Relaxed structures from a DFT study of these cases, among others:
- HfCl4 adsorbed on a full inhibitor layer of 3-hexyne (bound by hexyne + H* → C6H11*; 2.8 per nm²) on Cu2O(100) with 5.6 bridging OH per nm² (a model of copper's native oxide)
- the reaction HfCl4 → HfCl3* + Cl* at a full inhibitor layer of 3-hexyne (bound by hexyne + H* → C6H11*; 2.8 per nm²) on Cu2O(100) with 5.6 bridging OH per nm² (a model of copper's native oxide)
- the reaction O-H* + HfCl4 → O-HfCl3* + HCl at a full inhibitor layer of 3-hexyne (bound by hexyne + H* → C6H11*; 2.8 per nm²) on Cu2O(100) with 5.6 bridging OH per nm² (a model of copper's native oxide)
- the reaction HfCl4 → HfCl4* (between the inhibitors) at a full inhibitor layer of 3-hexyne (bound by hexyne + H* → C6H11*; 2.8 per nm²) on Cu2O(100) with 5.6 bridging OH per nm² (a model of copper's native oxide)
- the reaction O-[C6H11]* + HfCl4 → O-HfCl3* + [C6H11]Cl at a full inhibitor layer of 3-hexyne (bound by hexyne + H* → C6H11*; 2.8 per nm²) on Cu2O(100) with 5.6 bridging OH per nm² (a model of copper's native oxide)
- HfCl4 adsorbed on a full inhibitor layer of 3-hexyne (bound by hexyne + H* → C6H11*; 2.8 per nm²), less one molecule per cell, on Cu2O(100) with 5.6 bridging OH per nm² (a model of copper's native oxide)
- the reaction HfCl4 → HfCl3* + Cl* at a full inhibitor layer of 3-hexyne (bound by hexyne + H* → C6H11*; 2.8 per nm²), less one molecule per cell, on Cu2O(100) with 5.6 bridging OH per nm² (a model of copper's native oxide)
- the reaction O-H* + HfCl4 → O-HfCl3* + HCl at a full inhibitor layer of 3-hexyne (bound by hexyne + H* → C6H11*; 2.8 per nm²), less one molecule per cell, on Cu2O(100) with 5.6 bridging OH per nm² (a model of copper's native oxide)

They can include metastable forms and reference structures, such as a clean host or a free molecule. Learned potentials proposed many of the starting structures, and made any amorphous part.

A slab (C18Cl4Cu64H46HfO40), relaxed in r2SCAN+rVV10 with the first 56 atoms held:
173
Lattice="11.9648 0 0 0 11.9648 0 0 0 27.5" pbc="T T F"
H 2.984 0.804 6.008
H 8.967 0.816 6.012
H 5.975 3.802 6.002
H 11.955 3.81 6.005
H 2.991 6.791 6.003
H 8.97 6.787 6
H 5.982 9.79 6.003
H 11.963 9.783 6.015
O 5.976 2.989 6.521
O 11.957 2.994 6.521
O 2.989 5.976 6.522
O 8.971 5.975 6.521
O 5.98 8.975 6.521
O 11.962 8.967 6.53
O 2.984 11.954 6.526
O 8.966 11.963 6.525
Cu 1.565 0.014 7.71
Cu 4.402 0.014 7.711
Cu 7.549 0.019 7.711
Cu 10.384 0.017 7.71
Cu 1.411 3.013 7.706
Cu 4.558 3.011 7.706
Cu 7.394 3.013 7.707
Cu 10.54 3.014 7.707
Cu 1.57 6.001 7.706
Cu 4.406 5.999 7.708
Cu 7.552 5.999 7.706
Cu 10.388 6.001 7.708
Cu 1.416 8.988 7.714
Cu 4.563 8.997 7.706
Cu 7.397 8.995 7.708
Cu 10.542 8.988 7.713
O 5.975 0.001 8.656
O 2.984 2.989 8.651
O 8.967 2.991 8.653
O 5.98 5.982 8.652
O 11.962 5.983 8.652
O 2.992 8.972 8.655
O 8.968 8.971 8.656
O 11.957 11.963 8.655
Cu 2.983 1.487 9.713
Cu 5.978 1.505 9.71
Cu 8.969 1.488 9.714
Cu 11.959 1.503 9.708
Cu 2.985 4.491 9.708
Cu 5.98 4.481 9.716
Cu 8.97 4.493 9.71
Cu 11.96 4.482 9.714
Cu 2.989 7.469 9.715
Cu 5.978 7.486 9.708
Cu 8.969 7.469 9.718
Cu 11.961 7.485 9.71
Cu 2.986 10.476 9.71
Cu 5.977 10.463 9.717
Cu 8.969 10.476 9.71
Cu 11.958 10.46 9.715
O 2.893 0.006 10.812
O 0.037 2.984 10.792
O 5.914 2.986 10.774
O 2.942 5.988 10.792
O 9.133 5.977 10.783
O 0.055 8.966 10.789
O 5.933 8.97 10.791
O 8.997 11.96 10.781
Cu 7.47 3 11.75
Cu 7.599 5.984 11.795
Cu 4.48 6.056 11.793
Cu 7.488 8.928 11.787
Cu 4.42 11.935 11.825
Cu 7.456 11.897 11.793
Cu 1.42 0.028 11.918
Cu 4.451 3.038 11.882
Cu 10.52 2.966 11.875
Cu 1.51 3.123 11.88
Cu 10.594 5.894 11.92
Cu 10.534 8.914 11.869
Cu 1.478 9.066 11.947
Cu 4.444 9.08 11.885
Cu 10.473 11.93 11.884
Cu 1.521 5.914 11.955
O 8.953 2.96 12.818
O 6.036 6.017 12.761
O 5.941 11.883 12.846
O 8.988 8.926 12.85
O 11.916 0.005 13.024
O 2.994 3.275 12.969
O 2.969 9.265 12.992
O 0.078 5.737 13.068
Cu 8.901 1.217 13.533
Cu 8.914 10.629 13.633
Cu 6.153 1.525 13.713
Cu 6.109 4.435 13.692
Cu 9.014 4.504 13.828
Cu 0.032 7.445 13.802
Cu 9.118 7.37 13.833
Cu 6.248 7.52 13.782
Cu 6.117 10.312 13.814
Cu 3.36 4.792 13.95
Cu 3.221 7.693 13.893
Cu 11.809 10.346 13.902
Cu 11.566 1.58 13.992
Cu 11.691 4.172 14.03
Cu 2.298 2.087 14.146
Cu 3.339 10.658 14.189
O 6.153 2.981 14.828
O 9.329 5.926 14.965
O 3.558 6.279 15.04
O 0.033 8.876 15.013
O 6.487 8.908 14.967
H 4.137 0.875 15.125
O 1.629 0.979 15.448
H 6.961 3.062 15.37
Cl 8.808 11.963 15.353
O 11.436 2.886 15.478
H 9.542 9.428 15.511
H 8.65 2.177 15.581
C 3.775 11.932 15.632
H 8.757 5.956 15.744
H 1.262 6.514 15.719
H 5.821 8.767 15.661
C 2.393 0.051 15.94
H 0.345 2.736 15.89
O 8.721 3.068 15.965
H 5.394 4.746 16.034
H 5.649 10.98 16.118
C 4.184 6.453 16.241
C 11.293 8.545 16.165
H 11.685 5.829 16.274
H 3.701 8.473 16.294
C 10.005 8.873 16.324
H 3.005 3.97 16.41
H 0.694 10.907 16.511
C 0.599 6.406 16.582
C 4.781 11.399 16.64
C 4.763 5.199 16.806
C 4.225 7.668 16.819
H 2.22 10.115 16.886
C 1.706 11.078 16.89
H 5.748 1.337 17.01
C 0.164 7.763 17.13
H 8.326 7.861 17.133
C 3.701 4.187 17.229
H 4.343 10.578 17.214
Hf 10.201 3.222 17.275
H 1.14 5.836 17.336
H 7.768 10.263 17.316
H 1.058 8.343 17.382
H 4.164 3.244 17.521
C 9.105 8.559 17.474
C 5.284 0.528 17.581
H 5.412 5.43 17.65
H 3.11 4.559 18.067
H 11.568 7.616 18.054
H 5.489 8.856 18.07
C 8.413 9.789 18.059
H 4.468 0.957 18.165
Cl 0.482 3.247 18.207
Cl 9.392 5.195 18.239
C 4.804 8.003 18.16
H 6.033 0.134 18.272
H 1.119 0.631 18.333
H 9.65 8.034 18.26
C 1.624 11.631 18.315
H 9.143 10.532 18.385
H 5.414 7.178 18.532
Cl 9.508 1.43 18.586
H 2.615 11.753 18.755
H 3.115 9.187 18.862
H 7.798 9.513 18.918
H 1.058 10.939 18.942
C 3.728 8.345 19.194
H 3.06 7.495 19.349
H 4.172 8.616 20.154

A slab (C18Cu64H46O40), relaxed in r2SCAN+rVV10 with the first 56 atoms held:
168
Lattice="11.9648 0 0 0 11.9648 0 0 0 27.5" pbc="T T F"
H 2.984 0.804 6.008
H 8.967 0.816 6.012
H 5.975 3.802 6.002
H 11.955 3.81 6.005
H 2.991 6.791 6.003
H 8.97 6.787 6
H 5.982 9.79 6.003
H 11.963 9.783 6.015
O 5.976 2.989 6.521
O 11.957 2.994 6.521
O 2.989 5.976 6.522
O 8.971 5.975 6.521
O 5.98 8.975 6.521
O 11.962 8.967 6.53
O 2.984 11.954 6.526
O 8.966 11.963 6.525
Cu 1.565 0.014 7.71
Cu 4.402 0.014 7.711
Cu 7.549 0.019 7.711
Cu 10.384 0.017 7.71
Cu 1.411 3.013 7.706
Cu 4.558 3.011 7.706
Cu 7.394 3.013 7.707
Cu 10.54 3.014 7.707
Cu 1.57 6.001 7.706
Cu 4.406 5.999 7.708
Cu 7.552 5.999 7.706
Cu 10.388 6.001 7.708
Cu 1.416 8.988 7.714
Cu 4.563 8.997 7.706
Cu 7.397 8.995 7.708
Cu 10.542 8.988 7.713
O 5.975 0.001 8.656
O 2.984 2.989 8.651
O 8.967 2.991 8.653
O 5.98 5.982 8.652
O 11.962 5.983 8.652
O 2.992 8.972 8.655
O 8.968 8.971 8.656
O 11.957 11.963 8.655
Cu 2.983 1.487 9.713
Cu 5.978 1.505 9.71
Cu 8.969 1.488 9.714
Cu 11.959 1.503 9.708
Cu 2.985 4.491 9.708
Cu 5.98 4.481 9.716
Cu 8.97 4.493 9.71
Cu 11.96 4.482 9.714
Cu 2.989 7.469 9.715
Cu 5.978 7.486 9.708
Cu 8.969 7.469 9.718
Cu 11.961 7.485 9.71
Cu 2.986 10.476 9.71
Cu 5.977 10.463 9.717
Cu 8.969 10.476 9.71
Cu 11.958 10.46 9.715
O 8.941 -0.001 10.777
O 0.105 2.989 10.787
O 5.819 2.991 10.783
O 2.978 5.977 10.776
O 8.998 5.98 10.782
O 0.146 8.967 10.797
O 5.922 8.97 10.798
O 2.934 11.961 10.805
Cu 7.414 0.021 11.808
Cu 7.375 3.013 11.758
Cu 10.512 3.007 11.771
Cu 7.463 5.991 11.797
Cu 10.506 5.953 11.84
Cu 7.496 8.995 11.77
Cu 10.587 8.965 11.823
Cu 10.448 11.945 11.827
Cu 1.536 5.919 11.912
Cu 4.449 6.016 11.872
Cu 1.434 11.944 11.866
Cu 4.421 11.951 11.874
Cu 1.536 3.026 11.956
Cu 4.399 2.97 11.963
Cu 1.567 8.987 11.978
Cu 4.475 8.968 11.954
O 8.934 3.04 12.721
O 9.034 9.027 12.798
O 5.932 0.035 12.901
O 0.021 5.892 12.931
O 5.974 6.031 12.883
O 11.91 11.881 12.934
O 2.973 3.028 13.124
O 3.025 8.941 13.102
Cu 8.856 1.501 13.721
Cu 8.905 4.574 13.739
Cu 2.958 7.159 13.726
Cu 9.011 7.434 13.735
Cu 8.932 10.656 13.692
Cu 6.103 1.647 13.786
Cu 6.058 4.443 13.816
Cu 3.136 4.793 13.796
Cu 6.305 7.611 13.777
Cu 6.212 10.401 13.806
Cu 2.383 1.484 13.945
Cu 11.637 1.501 13.855
Cu 11.655 4.342 13.887
Cu 11.873 7.461 13.876
Cu 11.737 10.337 13.929
Cu 3.682 10.271 14.239
O 8.723 0.099 14.92
O 8.922 6.002 14.912
O 11.191 2.897 14.977
O 6.088 3.036 15.028
O 6.537 8.991 14.996
O 1.832 0.149 15.117
H 4.341 0.559 15.092
O 11.785 8.868 15.082
H 7.46 9.026 15.287
H 8.103 6.055 15.419
H 9.477 0.148 15.523
H 6.936 3.023 15.491
C 3.07 6.006 15.454
H 2.371 6.871 15.547
H 4.999 6.984 15.501
C 4.099 11.608 15.649
H 11.812 3.031 15.71
O 1.068 4.768 15.814
H 9.602 10.013 15.76
C 2.704 11.437 15.814
C 2.304 4.847 15.959
C 4.397 6.326 16.14
H 3.825 3.338 16.154
H 6.118 11.314 16.247
H 4.989 5.412 16.252
C 11.097 8.667 16.256
H 1.631 9.679 16.322
H 1.652 2.126 16.535
H 10.77 5.866 16.492
C 9.969 9.336 16.531
C 5.126 11.269 16.709
C 3.032 3.784 16.767
H 0.756 7.41 16.781
C 2.102 10.515 16.848
H 5.02 10.237 17.055
H 0.257 11.626 17.062
C 11.743 7.675 17.19
C 2.106 2.723 17.329
H 3.669 7.972 17.329
C 10.933 6.4 17.426
H 5.181 1.309 17.529
C 4.2 7.029 17.479
H 2.892 10.105 17.478
H 8.213 11.217 17.502
H 3.563 4.289 17.582
H 8.275 8.714 17.694
C 1.043 11.217 17.698
C 9.195 9.306 17.811
C 5.079 0.279 17.883
H 1.304 3.171 17.919
H 9.957 6.628 17.857
H 2.667 2.04 17.967
H 5.157 7.257 17.953
H 11.467 5.736 18.109
H 11.93 8.172 18.149
H 3.61 6.427 18.175
H 1.473 0.07 18.278
C 8.81 10.715 18.267
H 4.13 0.203 18.42
H 0.585 10.51 18.391
H 9.701 11.32 18.447
H 5.885 0.083 18.593
H 9.772 8.808 18.594
H 8.224 10.689 19.188

A slab (C12Cl3Cu64H35HfO40), relaxed in r2SCAN+rVV10 with the first 56 atoms held:
155
Lattice="11.9648 0 0 0 11.9648 0 0 0 27.5" pbc="T T F"
H 2.984 0.804 6.008
H 8.967 0.816 6.012
H 5.975 3.802 6.002
H 11.955 3.81 6.005
H 2.991 6.791 6.003
H 8.97 6.787 6
H 5.982 9.79 6.003
H 11.963 9.783 6.015
O 5.976 2.989 6.521
O 11.957 2.994 6.521
O 2.989 5.976 6.522
O 8.971 5.975 6.521
O 5.98 8.975 6.521
O 11.962 8.967 6.53
O 2.984 11.954 6.526
O 8.966 11.963 6.525
Cu 1.565 0.014 7.71
Cu 4.402 0.014 7.711
Cu 7.549 0.019 7.711
Cu 10.384 0.017 7.71
Cu 1.411 3.013 7.706
Cu 4.558 3.011 7.706
Cu 7.394 3.013 7.707
Cu 10.54 3.014 7.707
Cu 1.57 6.001 7.706
Cu 4.406 5.999 7.708
Cu 7.552 5.999 7.706
Cu 10.388 6.001 7.708
Cu 1.416 8.988 7.714
Cu 4.563 8.997 7.706
Cu 7.397 8.995 7.708
Cu 10.542 8.988 7.713
O 5.975 0.001 8.656
O 2.984 2.989 8.651
O 8.967 2.991 8.653
O 5.98 5.982 8.652
O 11.962 5.983 8.652
O 2.992 8.972 8.655
O 8.968 8.971 8.656
O 11.957 11.963 8.655
Cu 2.983 1.487 9.713
Cu 5.978 1.505 9.71
Cu 8.969 1.488 9.714
Cu 11.959 1.503 9.708
Cu 2.985 4.491 9.708
Cu 5.98 4.481 9.716
Cu 8.97 4.493 9.71
Cu 11.96 4.482 9.714
Cu 2.989 7.469 9.715
Cu 5.978 7.486 9.708
Cu 8.969 7.469 9.718
Cu 11.961 7.485 9.71
Cu 2.986 10.476 9.71
Cu 5.977 10.463 9.717
Cu 8.969 10.476 9.71
Cu 11.958 10.46 9.715
O 3.037 5.982 10.75
O 2.901 0.001 10.815
O 0.011 2.99 10.773
O 5.902 2.992 10.785
O 8.918 5.981 10.78
O 0.082 8.963 10.806
O 5.987 8.964 10.799
O 8.988 11.962 10.796
Cu 4.439 0.018 11.823
Cu 7.466 0.051 11.841
Cu 7.43 2.981 11.799
Cu 10.442 2.972 11.785
Cu 1.537 6.017 11.828
Cu 7.514 8.992 11.837
Cu 4.403 2.929 11.851
Cu 1.492 2.993 11.857
Cu 4.486 5.939 11.893
Cu 7.496 5.867 11.948
Cu 10.375 6.023 11.902
Cu 10.538 8.98 11.864
Cu 1.583 9.073 11.897
Cu 4.507 9.087 11.895
Cu 1.421 11.91 11.928
Cu 10.436 11.855 11.94
O 8.937 3.036 12.813
O 11.954 6.057 12.825
O 5.941 0.036 12.88
O 9.025 9.005 12.907
O 2.949 3.068 12.962
O 5.972 5.816 12.969
O 3.055 9.157 13.017
O 11.915 11.711 13.034
Cu 3.078 7.278 13.423
Cu 2.933 4.902 13.525
Cu 11.893 4.459 13.717
Cu 11.773 1.433 13.788
Cu 5.793 7.418 13.832
Cu 8.793 7.433 13.828
Cu 5.935 10.405 13.811
Cu 8.71 10.578 13.832
Cu 8.738 1.521 13.885
Cu 5.688 1.56 13.879
Cu 8.869 4.576 13.859
Cu 0.581 7.46 13.85
Cu 5.465 4.349 13.952
Cu 0.338 10.187 13.997
Cu 2.451 1.793 14.146
Cu 3.217 10.346 14.438
O 11.68 2.992 14.777
O 8.344 0.038 14.942
O 5.854 8.905 14.91
O 5.142 2.897 15.034
O 8.651 6.039 15.016
H 10.772 3.046 15.159
O 0.793 8.774 15.151
H 7.757 5.974 15.383
H 10.289 9.291 15.428
O 1.705 0.868 15.524
H 6.619 8.862 15.5
H 4.173 0.278 15.569
O 9.117 3.128 15.578
H 8.81 0.064 15.788
H 5.644 2.987 15.855
H 2.098 6.461 15.866
C 3.564 11.442 16.018
C 11.956 8.339 16.2
C 2.227 11.895 16.211
H 0.607 5.575 16.256
C 10.658 8.674 16.255
H 11.385 11.575 16.291
H 8.181 9.743 16.557
C 1.372 6.245 16.659
H 5.106 10.141 16.755
H 9.123 7.408 16.992
C 0.751 7.529 17.209
H 1.353 10.241 17.222
C 4.282 10.732 17.156
C 11.868 11.851 17.234
H 11.84 0.974 17.31
Hf 8.718 3.463 17.322
Cl 6.657 4.669 17.337
C 9.65 8.32 17.3
C 1.331 11.33 17.285
H 1.904 5.708 17.447
C 8.633 9.441 17.511
H 1.553 8.156 17.618
H 3.611 10.012 17.636
H 5.545 0.434 17.711
H 9.101 10.336 17.926
H 0.083 7.278 18.033
H 11.282 11.426 18.05
H 10.135 8.077 18.249
H 7.831 9.136 18.186
H 1.792 11.575 18.25
C 4.827 11.723 18.183
Cl 8.443 1.33 18.283
Cl 10.502 4.639 18.296
H 4.032 0.373 18.613
H 5.343 11.215 19.001

A molecule (C6ClH11), relaxed in r2SCAN+rVV10:
18
C6ClH11
H -2.213 0.365 -0.494
C -0.255 2.369 -0.917
C -0.283 0.913 -1.389
C -1.169 0.07 -0.529
C -0.794 -0.973 0.209
C 0.563 -1.575 0.363
C 1.169 -1.341 1.747
H -1.261 2.791 -0.893
H 0.353 2.984 -1.583
H 0.159 2.441 0.09
H 0.732 0.517 -1.42
H -0.66 0.883 -2.418
H 0.49 -2.65 0.173
H 1.219 -1.161 -0.404
H 1.277 -0.274 1.945
H 2.154 -1.804 1.816
H 0.537 -1.768 2.525
Cl -2.016 -1.786 1.178
